Computed properties of Sn3P2S3 (P-62m)

Sn3P2S3 was derived from Hf3P2S3 (P-62m; itself a randomly generated crystal) by replacing Hf by Sn.

Method
Structure relaxed by PBEsol in the program VASP. Also run on that structure: r2SCAN+rVV10 (VASP). Relaxed separately: the machine-learned potential PET-OMat-S.

Computing times, on virtual CPUs of a shared server
Method | k-points | One run
PBEsol (VASP) | 6×6×10 | 2.6 min on 1 CPU
r2SCAN+rVV10 (VASP) | 6×6×10 | 5.4 min on 2 CPUs
PET-OMat-S | n/a | under 1 s on 1 CPU
One run is the wall time to compute the 8-atom cell from scratch, at fixed geometry with those k-points, plus any analysis of its bands, orbitals and charges, which differs between methods.

A machine-learned potential finds that this structure, once disturbed, distorts and gains at least 339 meV per atom. The density of states is a broadened average over interpolated bands, and can be 20% or more from the value at the Fermi level itself. The formation energy's elemental references include orthorhombic P and the S8 molecule.

Structure
data_Sn3P2S3
_symmetry_space_group_name_H-M 'P-62m'
_symmetry_Int_Tables_number 189
_cell_length_a 7.415
_cell_length_b 7.415
_cell_length_c 3.499
_cell_angle_alpha 90
_cell_angle_beta 90
_cell_angle_gamma 120
loop_
_atom_site_label
_atom_site_fract_x
_atom_site_fract_y
_atom_site_fract_z
P1 0.3333 0.6667 0
S1 0 0.2409 0.5
Sn1 0 0.5827 0.5

Properties
Method | Formation energy (eV/atom) | Volume per atom (Å³) | Density of states at E_F (states/eV per atom)
PBEsol | 0.167 | 20.82 | 0.51
PET-OMat-S | 0.252 | 22.13 | n/a
r2SCAN+rVV10 | n/a | n/a | 0.44

It has no band gap in PBEsol, and the states at the Fermi level are mainly S p and P p.

Stability
At 0 K, PET-OMat-S finds it unstable, with imaginary vibration at the zone centre (down to 101i cm⁻¹). In PBEsol it is unstable against its elements.